Relaxed structures from a DFT study of CHCHCHCHCHO adsorbed on Rh(111)

They can include metastable forms and reference structures, such as a clean host or a free molecule. Learned potentials proposed many of the starting structures, and made any amorphous part.

A slab (C5H5ORh64), relaxed in rev-vdW-DF2 with the first 32 atoms held:
75
Lattice="10.7803 0 0 -5.3901 9.336 0 0 0 22.5" pbc="T T F"
Rh 0 1.556 6
Rh 2.695 1.556 6
Rh 5.39 1.556 6
Rh 8.085 1.556 6
Rh -1.347 3.89 6
Rh 1.347 3.89 6
Rh 4.043 3.89 6
Rh 6.738 3.89 6
Rh -2.695 6.224 6
Rh 0 6.224 6
Rh 2.695 6.224 6
Rh 5.39 6.224 6
Rh -4.043 8.558 6
Rh -1.348 8.558 6
Rh 1.348 8.558 6
Rh 4.043 8.558 6
Rh 1.347 0.778 8.2
Rh 4.043 0.778 8.2
Rh 6.738 0.778 8.2
Rh 9.433 0.778 8.2
Rh 0 3.112 8.2
Rh 2.695 3.112 8.2
Rh 5.39 3.112 8.2
Rh 8.085 3.112 8.2
Rh -1.347 5.446 8.2
Rh 1.347 5.446 8.2
Rh 4.043 5.446 8.2
Rh 6.738 5.446 8.2
Rh -2.695 7.78 8.2
Rh 0 7.78 8.2
Rh 2.695 7.78 8.2
Rh 5.39 7.78 8.2
Rh -0.007 0.015 10.36
Rh 2.694 0.004 10.368
Rh 5.383 0.007 10.366
Rh 8.079 0.005 10.36
Rh -1.343 2.349 10.369
Rh 1.356 2.341 10.375
Rh 4.028 2.335 10.362
Rh 6.729 2.338 10.364
Rh -2.691 4.668 10.37
Rh 0.003 4.66 10.366
Rh 2.695 4.663 10.374
Rh 5.371 4.662 10.395
Rh -1.342 6.994 10.376
Rh 1.323 6.985 10.393
Rh 4.025 6.999 10.361
Rh 6.736 7 10.366
Rh -0.016 1.534 12.519
Rh 5.417 1.549 12.54
Rh 8.083 1.568 12.529
Rh 6.748 3.898 12.531
Rh 5.376 6.238 12.529
Rh -2.739 6.253 12.525
Rh 2.706 6.266 12.517
Rh -4.059 8.578 12.528
Rh -1.367 8.581 12.519
Rh 1.35 8.579 12.521
Rh 4.035 8.568 12.523
Rh 2.679 1.544 12.623
Rh -1.369 3.902 12.634
Rh 1.33 3.909 12.579
Rh -0.052 6.273 12.595
Rh 4.068 3.9 12.677
C 3.596 2.422 14.175
O -0.486 5.791 14.541
C 0.666 3.672 14.617
C 1.94 4.337 14.616
C -0.58 4.459 14.612
H 4.383 1.859 14.714
C 3.254 3.701 14.715
H 0.594 2.623 14.926
H 1.914 5.401 14.891
H -1.427 4.072 15.21
H 3.946 4.159 15.436

A slab (C5H5ORh64), relaxed in rev-vdW-DF2 with the first 32 atoms held:
75
Lattice="10.7803 0 0 -5.3901 9.336 0 0 0 22.5" pbc="T T F"
Rh 0 1.556 6
Rh 2.695 1.556 6
Rh 5.39 1.556 6
Rh 8.085 1.556 6
Rh -1.347 3.89 6
Rh 1.347 3.89 6
Rh 4.043 3.89 6
Rh 6.738 3.89 6
Rh -2.695 6.224 6
Rh 0 6.224 6
Rh 2.695 6.224 6
Rh 5.39 6.224 6
Rh -4.043 8.558 6
Rh -1.348 8.558 6
Rh 1.348 8.558 6
Rh 4.043 8.558 6
Rh 1.347 0.778 8.2
Rh 4.043 0.778 8.2
Rh 6.738 0.778 8.2
Rh 9.433 0.778 8.2
Rh 0 3.112 8.2
Rh 2.695 3.112 8.2
Rh 5.39 3.112 8.2
Rh 8.085 3.112 8.2
Rh -1.347 5.446 8.2
Rh 1.347 5.446 8.2
Rh 4.043 5.446 8.2
Rh 6.738 5.446 8.2
Rh -2.695 7.78 8.2
Rh 0 7.78 8.2
Rh 2.695 7.78 8.2
Rh 5.39 7.78 8.2
Rh 2.682 0.001 10.356
Rh 5.385 0.005 10.355
Rh 8.085 0.015 10.366
Rh 10.772 0.011 10.364
Rh -1.349 2.337 10.373
Rh 1.335 2.346 10.377
Rh 4.029 2.336 10.365
Rh 6.739 2.343 10.358
Rh -2.683 4.657 10.382
Rh -0.006 4.652 10.394
Rh 2.678 4.664 10.373
Rh 5.385 4.661 10.365
Rh -1.329 6.982 10.394
Rh 1.337 7 10.352
Rh 4.013 6.991 10.391
Rh 6.735 6.998 10.363
Rh 2.68 1.536 12.526
Rh 5.388 1.561 12.523
Rh 4.063 3.873 12.523
Rh 6.703 3.913 12.522
Rh 5.377 6.223 12.525
Rh -2.723 6.253 12.528
Rh 4.048 8.528 12.505
Rh -4.048 8.551 12.533
Rh -1.371 8.582 12.525
Rh 1.317 8.607 12.506
Rh -0.021 1.518 12.647
Rh 8.084 1.528 12.607
Rh 1.371 3.838 12.645
Rh 0.004 6.282 12.579
Rh 2.674 6.27 12.566
Rh -1.392 3.95 12.667
C 9.412 1.648 14.176
O 1.443 6.093 14.33
C -1.665 3.002 14.637
C 1.713 4.802 14.605
C 0.722 3.786 14.702
C -0.713 4.066 14.707
H 9.307 0.812 14.888
H 2.709 4.619 15.032
H 1.048 2.835 15.137
H 8.154 3.163 15.142
H -1.038 5.014 15.149

A slab (C5H5ORh64), relaxed in rev-vdW-DF2 with the first 32 atoms held:
75
Lattice="10.7803 0 0 -5.3901 9.336 0 0 0 22.5" pbc="T T F"
Rh 0 1.556 6
Rh 2.695 1.556 6
Rh 5.39 1.556 6
Rh 8.085 1.556 6
Rh -1.347 3.89 6
Rh 1.347 3.89 6
Rh 4.043 3.89 6
Rh 6.738 3.89 6
Rh -2.695 6.224 6
Rh 0 6.224 6
Rh 2.695 6.224 6
Rh 5.39 6.224 6
Rh -4.043 8.558 6
Rh -1.348 8.558 6
Rh 1.348 8.558 6
Rh 4.043 8.558 6
Rh 1.347 0.778 8.2
Rh 4.043 0.778 8.2
Rh 6.738 0.778 8.2
Rh 9.433 0.778 8.2
Rh 0 3.112 8.2
Rh 2.695 3.112 8.2
Rh 5.39 3.112 8.2
Rh 8.085 3.112 8.2
Rh -1.347 5.446 8.2
Rh 1.347 5.446 8.2
Rh 4.043 5.446 8.2
Rh 6.738 5.446 8.2
Rh -2.695 7.78 8.2
Rh 0 7.78 8.2
Rh 2.695 7.78 8.2
Rh 5.39 7.78 8.2
Rh -0.003 0.01 10.375
Rh 2.698 0.002 10.359
Rh 5.383 0.009 10.373
Rh 8.093 0.002 10.383
Rh -1.339 2.331 10.382
Rh 1.338 2.331 10.377
Rh 4.029 2.326 10.383
Rh 6.736 2.325 10.366
Rh -0.009 4.67 10.359
Rh 2.687 4.666 10.362
Rh 5.378 4.67 10.358
Rh 8.079 4.669 10.362
Rh -4.047 7.022 10.373
Rh -1.35 7.006 10.36
Rh 1.343 7.011 10.362
Rh 4.04 7.027 10.388
Rh 8.034 1.586 12.521
Rh -1.373 3.924 12.529
Rh 1.324 3.937 12.521
Rh 4.033 3.921 12.525
Rh 6.71 3.883 12.524
Rh -2.687 6.23 12.52
Rh -0.005 6.237 12.528
Rh 2.69 6.223 12.521
Rh 5.401 6.206 12.517
Rh -4.021 8.513 12.52
Rh 1.375 8.54 12.529
Rh 2.657 1.587 12.582
Rh -1.292 8.556 12.629
Rh 4.049 8.564 12.616
Rh 5.357 1.544 12.656
Rh -0.059 1.612 12.669
C 4.376 0.491 14.198
C 1.857 0.704 14.466
H -3.619 8.922 14.503
C 3.19 1.234 14.622
O 4.511 8.885 14.59
C 10.116 0.845 14.716
C 0.638 1.449 14.73
H 5.168 0.282 14.937
H 9.275 1.456 15.093
H 3.32 2.134 15.238
H 0.727 2.448 15.171

A slab (C5H5ORh64), relaxed in rev-vdW-DF2 with the first 32 atoms held:
75
Lattice="10.7803 0 0 -5.3901 9.336 0 0 0 22.5" pbc="T T F"
Rh 0 1.556 6
Rh 2.695 1.556 6
Rh 5.39 1.556 6
Rh 8.085 1.556 6
Rh -1.347 3.89 6
Rh 1.347 3.89 6
Rh 4.043 3.89 6
Rh 6.738 3.89 6
Rh -2.695 6.224 6
Rh 0 6.224 6
Rh 2.695 6.224 6
Rh 5.39 6.224 6
Rh -4.043 8.558 6
Rh -1.348 8.558 6
Rh 1.348 8.558 6
Rh 4.043 8.558 6
Rh 1.347 0.778 8.2
Rh 4.043 0.778 8.2
Rh 6.738 0.778 8.2
Rh 9.433 0.778 8.2
Rh 0 3.112 8.2
Rh 2.695 3.112 8.2
Rh 5.39 3.112 8.2
Rh 8.085 3.112 8.2
Rh -1.347 5.446 8.2
Rh 1.347 5.446 8.2
Rh 4.043 5.446 8.2
Rh 6.738 5.446 8.2
Rh -2.695 7.78 8.2
Rh 0 7.78 8.2
Rh 2.695 7.78 8.2
Rh 5.39 7.78 8.2
Rh 2.696 0 10.36
Rh 8.085 0 10.377
Rh 10.771 0.007 10.369
Rh 1.341 2.323 10.367
Rh 4.033 2.321 10.388
Rh 6.709 2.32 10.392
Rh 9.416 2.33 10.356
Rh -0.014 4.67 10.358
Rh 2.684 4.67 10.366
Rh 5.375 4.678 10.36
Rh 8.073 4.675 10.36
Rh -4.049 7.024 10.377
Rh -1.352 7.024 10.38
Rh 1.343 7.006 10.358
Rh 4.043 7.013 10.368
Rh -0.011 9.333 10.381
Rh 2.671 1.608 12.517
Rh 8.043 1.586 12.516
Rh -1.367 3.901 12.529
Rh 1.311 3.9 12.524
Rh 4.019 3.922 12.523
Rh 6.72 3.91 12.52
Rh -2.697 6.199 12.516
Rh 0.008 6.207 12.524
Rh 2.697 6.245 12.53
Rh 5.382 6.213 12.52
Rh 1.374 8.536 12.527
Rh -0.07 1.594 12.63
Rh 5.371 1.574 12.61
Rh -4.029 8.54 12.593
Rh -1.314 8.517 12.678
Rh 4.041 8.589 12.662
C 10.353 0.344 14.194
C 2.092 0.125 14.463
H 2.172 1.242 14.509
O 4.822 1.278 14.564
C -4.633 8.926 14.606
C -2.078 8.713 14.723
C -0.775 9.316 14.713
H 9.583 0.597 14.942
H 0.063 8.721 15.116
H -2.168 7.72 15.175
H 6.014 8.023 15.218

A slab (C5H5ORh64), relaxed in rev-vdW-DF2 with the first 32 atoms held:
75
Lattice="10.7803 0 0 -5.3901 9.336 0 0 0 22.5" pbc="T T F"
Rh 0 1.556 6
Rh 2.695 1.556 6
Rh 5.39 1.556 6
Rh 8.085 1.556 6
Rh -1.347 3.89 6
Rh 1.347 3.89 6
Rh 4.043 3.89 6
Rh 6.738 3.89 6
Rh -2.695 6.224 6
Rh 0 6.224 6
Rh 2.695 6.224 6
Rh 5.39 6.224 6
Rh -4.043 8.558 6
Rh -1.348 8.558 6
Rh 1.348 8.558 6
Rh 4.043 8.558 6
Rh 1.347 0.778 8.2
Rh 4.043 0.778 8.2
Rh 6.738 0.778 8.2
Rh 9.433 0.778 8.2
Rh 0 3.112 8.2
Rh 2.695 3.112 8.2
Rh 5.39 3.112 8.2
Rh 8.085 3.112 8.2
Rh -1.347 5.446 8.2
Rh 1.347 5.446 8.2
Rh 4.043 5.446 8.2
Rh 6.738 5.446 8.2
Rh -2.695 7.78 8.2
Rh 0 7.78 8.2
Rh 2.695 7.78 8.2
Rh 5.39 7.78 8.2
Rh -0.004 0.015 10.352
Rh 2.691 0.002 10.384
Rh 5.377 0.005 10.376
Rh 1.348 2.32 10.374
Rh 4.04 2.317 10.388
Rh 6.724 2.327 10.374
Rh 9.426 2.335 10.359
Rh -2.699 4.677 10.364
Rh -0.004 4.669 10.362
Rh 2.689 4.661 10.362
Rh 5.381 4.668 10.358
Rh -4.04 7.019 10.377
Rh -1.354 7.027 10.388
Rh 1.338 7.004 10.354
Rh 4.042 7.015 10.373
Rh 2.69 9.334 10.371
Rh 8.079 1.582 12.51
Rh -1.35 3.894 12.535
Rh 1.338 3.891 12.53
Rh 4.016 3.905 12.523
Rh 6.742 3.91 12.516
Rh -2.698 6.213 12.526
Rh 0.005 6.207 12.524
Rh 2.684 6.217 12.523
Rh 5.379 6.189 12.521
Rh 1.375 8.532 12.526
Rh 2.681 1.542 12.616
Rh -0.03 1.609 12.628
Rh 5.413 1.594 12.567
Rh -4.082 8.51 12.605
Rh -1.306 8.546 12.645
Rh 4.014 8.547 12.557
C 0.097 0.266 14.094
C 2.592 0.566 14.56
O 5.357 1.47 14.63
H 4.556 9.22 14.589
C -1.629 9.026 14.731
C -4.065 9.16 14.661
C 5.089 0.21 14.774
H 2.643 1.583 14.999
H 0.521 8.867 15.083
H -1.785 8.038 15.183
H -4.091 8.315 15.366
